Relaxed structures: P63/mmc BN(0001) on Pnma ThS2(001)

6 cells of BN(0001) on 1 of ThS2(001), with [1-100] along [010]; the film is strained by −1.1% and −3.2% in the plane and −1.4% along its normal. The learned potential PET-MAD placed the film on the substrate, for up to three pairs of terminations. DFT then relaxed up to 6 Å on each side of the interface, with the rest of the substrate held and the rest of the film rigid, and the same atoms of each slab alone.

The interface (36 B, 36 N, 24 S and 12 Th atoms), relaxed in r2SCAN+rVV10:
108
Lattice="4.2853 0 0 0 7.2693 0 0 0 57.6" pbc="T T F"
S 1.069 3.367 6.952
S 3.211 6.24 7.674
Th 3.209 1.849 7.8
S 1.07 0.915 9.259
Th 1.063 5.428 9.352
S 3.211 3.477 10.002
S 3.213 7.063 11.438
Th 1.071 1.782 11.885
S 1.071 4.651 12.216
S 3.214 2.619 13.423
Th 3.214 5.446 13.841
S 1.071 0.209 14.247
S 1.071 3.844 15.704
Th 3.214 1.812 16.11
S 3.214 6.253 16.528
S 1.071 1.016 17.735
Th 1.071 5.458 18.153
S 3.214 3.425 18.559
S 3.214 7.06 20.016
Th 1.071 1.823 20.422
S 1.071 4.651 20.84
S 3.214 2.619 22.047
Th 3.214 5.446 22.465
S 1.071 0.209 22.871
S 1.071 3.844 24.328
Th 3.214 1.812 24.734
S 3.214 6.253 25.152
S 1.071 1.016 26.36
Th 1.071 5.426 26.706
S 3.211 3.42 27.156
S 3.203 7.076 28.561
Th 1.058 1.781 29.165
S 1.058 4.542 29.344
Th 3.198 5.459 30.798
S 3.199 2.62 30.866
S 1.056 7.109 31.426
N 1.008 3.945 34.046
N 3.15 5.181 33.982
B 2.432 3.939 34.094
B 0.296 5.167 34.165
B 0.288 2.73 34.25
N 3.151 2.745 34.312
B 2.424 6.373 34.334
B 2.43 1.527 34.434
B 0.291 0.307 34.492
N 3.151 0.305 34.502
N 1.008 1.53 34.459
N 1.007 6.346 34.487
N 2.365 4.012 37.53
B 0.945 1.588 37.629
N 2.366 1.589 37.637
N 0.223 2.799 37.571
B 3.087 2.799 37.573
B 0.944 4.011 37.555
N 0.222 5.223 37.583
B 3.087 5.223 37.59
B 0.945 6.434 37.64
N 0.223 0.377 37.675
B 3.087 0.377 37.663
N 2.366 6.434 37.656
B 0.25 0.379 40.875
N 3.114 0.378 40.874
N 0.972 1.59 40.874
B 2.393 1.59 40.875
B 0.25 2.802 40.875
N 3.114 2.801 40.874
N 0.972 4.013 40.874
B 2.393 4.013 40.875
B 0.25 5.225 40.875
N 3.114 5.224 40.874
N 0.972 6.436 40.874
B 2.393 6.436 40.875
N 0.246 0.375 44.067
B 3.11 0.375 44.066
B 0.968 1.587 44.066
N 2.389 1.587 44.067
N 0.246 2.798 44.067
B 3.11 2.798 44.066
B 0.968 4.01 44.066
N 2.389 4.01 44.067
N 0.246 5.221 44.067
B 3.11 5.221 44.066
B 0.968 6.433 44.066
N 2.389 6.433 44.067
B 0.252 0.357 47.354
N 3.116 0.357 47.355
N 0.973 1.569 47.355
B 2.395 1.568 47.354
B 0.252 2.78 47.354
N 3.116 2.78 47.355
N 0.973 3.992 47.355
B 2.395 3.991 47.354
B 0.252 5.203 47.354
N 3.116 5.203 47.355
N 0.973 6.415 47.355
B 2.395 6.415 47.354
N 0.243 0.371 50.648
N 2.386 1.582 50.648
N 0.243 2.794 50.648
N 2.386 4.005 50.648
N 0.243 5.217 50.648
N 2.386 6.428 50.648
B 3.107 0.371 50.651
B 0.965 1.582 50.651
B 3.107 2.794 50.651
B 0.965 4.005 50.651
B 3.107 5.217 50.651
B 0.965 6.428 50.651

The strained slab of P63/mmc BN(0001) alone (36 B and 36 N atoms), relaxed in r2SCAN+rVV10:
72
Lattice="4.2853 0 0 0 7.2693 0 0 0 30.24" pbc="T T F"
B 0.269 0.369 6.95
N 3.134 0.369 6.947
N 0.991 1.581 6.949
B 0.269 2.792 6.95
N 3.134 2.792 6.947
N 0.991 4.004 6.943
B 2.412 4.003 6.947
B 0.269 5.215 6.945
N 3.134 5.215 6.941
N 0.991 6.427 6.943
B 2.412 6.426 6.947
B 2.412 1.58 6.951
N 0.236 0.373 10.24
B 3.1 0.373 10.24
B 0.958 1.585 10.24
N 2.379 1.585 10.24
N 0.236 2.796 10.24
B 3.1 2.797 10.24
B 0.958 4.008 10.239
N 2.379 4.008 10.238
N 0.236 5.219 10.238
B 3.1 5.219 10.238
B 0.958 6.431 10.239
N 2.379 6.431 10.238
B 0.242 0.386 13.524
N 3.106 0.386 13.523
N 0.964 1.597 13.523
B 2.385 1.598 13.524
B 0.242 2.809 13.524
N 3.106 2.809 13.523
N 0.964 4.021 13.523
B 2.385 4.021 13.524
B 0.242 5.232 13.524
N 3.106 5.232 13.523
N 0.964 6.444 13.523
B 2.385 6.444 13.524
N 0.238 0.383 16.716
B 3.102 0.383 16.715
B 0.959 1.594 16.715
N 2.381 1.594 16.716
N 0.238 2.806 16.716
B 3.102 2.806 16.715
B 0.959 4.018 16.715
N 2.381 4.017 16.716
N 0.238 5.229 16.716
B 3.102 5.229 16.715
B 0.959 6.441 16.715
N 2.381 6.44 16.716
B 0.244 0.364 20.003
N 3.108 0.364 20.004
N 0.965 1.576 20.004
B 2.386 1.576 20.003
B 0.244 2.787 20.003
N 3.108 2.788 20.004
N 0.965 3.999 20.004
B 2.386 3.999 20.003
B 0.244 5.21 20.003
N 3.108 5.211 20.004
N 0.965 6.422 20.004
B 2.386 6.422 20.003
N 0.235 0.378 23.297
B 3.099 0.378 23.299
B 0.957 1.59 23.299
N 2.378 1.59 23.297
N 0.235 2.801 23.297
B 3.099 2.801 23.299
B 0.957 4.013 23.299
N 2.378 4.013 23.297
N 0.235 5.224 23.297
B 3.099 5.224 23.299
B 0.957 6.436 23.299
N 2.378 6.436 23.297
